Relaxed surfaces of NbB2 (P6/mmm)

Miller indices refer to the conventional cell with roughly a = 3.1 Å, c = 3.3 Å. A slab's termination, or an adsorbate's site, needn't be the most stable one. Unless it was free, the lattice is the bulk crystal's, which may come from another functional.

A (0001) slab (6 B and 3 Nb atoms), relaxed in r2SCAN with the first 4 atoms held:
9
Lattice="3.1026 0 0 -1.5513 2.6869 0 0 0 23.0854" pbc="T T F"
Nb 0 0 6.296
B 1.551 0.896 7.785
B 0 1.791 7.785
Nb 0 0 9.462
B 1.551 0.896 11.125
B 0 1.791 11.125
Nb 0 0 12.756
B 1.551 0.896 14.41
B 0 1.791 14.41

A (0001) slab with H added as an adsorbate (18 B, 1 H and 9 Nb atoms), relaxed in r2SCAN with the first 15 atoms held:
28
Lattice="0 5.3738 0 -4.6539 2.6869 0 0 0 23.0854" pbc="T T F"
B -1.551 0.896 6.177
B -3.103 1.791 6.177
B 0 1.791 6.177
B -3.103 3.583 6.177
B 0 3.583 6.177
B -1.551 4.478 6.177
Nb 0 0 7.831
Nb -1.551 2.687 7.831
Nb -3.103 5.374 7.831
B -1.551 0.896 9.462
B -3.103 1.791 9.462
B 0 1.791 9.462
B -3.103 3.583 9.462
B 0 3.583 9.462
B -1.551 4.478 9.462
Nb 0 0.004 11.136
Nb -1.555 2.685 11.136
Nb -3.099 5.372 11.136
B -1.551 0.896 12.822
B 0 1.798 12.81
B -3.103 3.583 12.822
B 0 3.583 12.778
B -1.546 4.475 12.81
B -3.108 7.162 12.81
Nb -1.541 2.693 14.316
Nb -3.113 5.38 14.316
Nb 0 5.362 14.316
H 0 3.583 15.377

A (0001) slab with H added as an adsorbate (18 B, 1 H and 9 Nb atoms), relaxed in r2SCAN with the first 15 atoms held:
28
Lattice="0 5.3738 0 -4.6539 2.6869 0 0 0 23.0854" pbc="T T F"
B -1.551 0.896 6.177
B -3.103 1.791 6.177
B 0 1.791 6.177
B -3.103 3.583 6.177
B 0 3.583 6.177
B -1.551 4.478 6.177
Nb 0 0 7.831
Nb -1.551 2.687 7.831
Nb -3.103 5.374 7.831
B -1.551 0.896 9.462
B -3.103 1.791 9.462
B 0 1.791 9.462
B -3.103 3.583 9.462
B 0 3.583 9.462
B -1.551 4.478 9.462
Nb -4.653 2.689 11.137
Nb -1.552 2.685 11.137
Nb -3.103 5.374 11.129
B -0.001 1.796 12.807
B -3.098 3.584 12.807
B -1.553 4.479 12.802
B -4.652 6.268 12.802
B -1.55 6.265 12.807
B -3.107 7.164 12.807
Nb -1.548 2.693 14.323
Nb -3.103 5.374 14.288
Nb -0.003 5.368 14.323
H -0.776 4.03 15.536

A (0001) slab with H added as an adsorbate (18 B, 1 H and 9 Nb atoms), relaxed in r2SCAN with the first 12 atoms held:
28
Lattice="0 5.3738 0 -4.6539 2.6869 0 0 0 23.0854" pbc="T T F"
Nb 0 0 6.296
Nb -1.551 2.687 6.296
Nb -3.103 5.374 6.296
B -1.551 0.896 7.785
B -3.103 1.791 7.785
B 0 1.791 7.785
B -3.103 3.583 7.785
B 0 3.583 7.785
B -1.551 4.478 7.785
Nb 0 0 9.462
Nb -1.551 2.687 9.462
Nb -3.103 5.374 9.462
B -3.103 1.791 11.139
B 0 1.791 11.136
B -3.102 3.582 11.125
B 0 3.584 11.125
B -1.551 4.478 11.139
B -1.552 6.269 11.125
Nb 0 0.01 12.777
Nb -1.543 2.682 12.776
Nb -3.111 5.369 12.776
B -3.065 3.562 14.398
B 0 3.623 14.399
B -1.551 4.478 14.415
B -1.589 6.249 14.398
B -3.103 7.165 14.415
B 0 1.791 14.494
H 0 1.801 15.711

A (0001) slab (18 B and 9 Nb atoms), relaxed in HSE06+D4 with the first 15 atoms held:
27
Lattice="0 5.3738 0 -4.6539 2.6869 0 0 0 23.0854" pbc="T T F"
B -1.551 0.896 6.177
B -3.103 1.791 6.177
B 0 1.791 6.177
B -3.103 3.583 6.177
B 0 3.583 6.177
B -1.551 4.478 6.177
Nb 0 0 7.831
Nb -1.551 2.687 7.831
Nb -3.103 5.374 7.831
B -1.551 0.896 9.462
B -3.103 1.791 9.462
B 0 1.791 9.462
B -3.103 3.583 9.462
B 0 3.583 9.462
B -1.551 4.478 9.462
Nb 0 0 11.081
Nb -1.551 2.687 11.081
Nb -3.103 5.374 11.081
B -1.551 0.896 12.743
B -3.103 1.791 12.743
B 0 1.791 12.743
B -3.103 3.583 12.743
B 0 3.583 12.743
B -1.551 4.478 12.743
Nb 0 0 14.201
Nb -1.551 2.687 14.201
Nb -3.103 5.374 14.201

A (0001) slab with H added as an adsorbate (18 B, 1 H and 9 Nb atoms), relaxed in HSE06+D4 with the first 15 atoms held:
28
Lattice="0 5.3738 0 -4.6539 2.6869 0 0 0 23.0854" pbc="T T F"
B -1.551 0.896 6.177
B -3.103 1.791 6.177
B 0 1.791 6.177
B -3.103 3.583 6.177
B 0 3.583 6.177
B -1.551 4.478 6.177
Nb 0 0 7.831
Nb -1.551 2.687 7.831
Nb -3.103 5.374 7.831
B -1.551 0.896 9.462
B -3.103 1.791 9.462
B 0 1.791 9.462
B -3.103 3.583 9.462
B 0 3.583 9.462
B -1.551 4.478 9.462
Nb 0 0.003 11.08
Nb -1.554 2.685 11.08
Nb -3.1 5.372 11.08
B -1.551 0.896 12.747
B 0 1.796 12.731
B -3.103 3.583 12.747
B 0 3.583 12.7
B -1.547 4.476 12.731
B -3.107 7.163 12.731
Nb -1.537 2.695 14.213
Nb -3.117 5.382 14.213
Nb 0 5.358 14.213
H 0 3.583 15.265
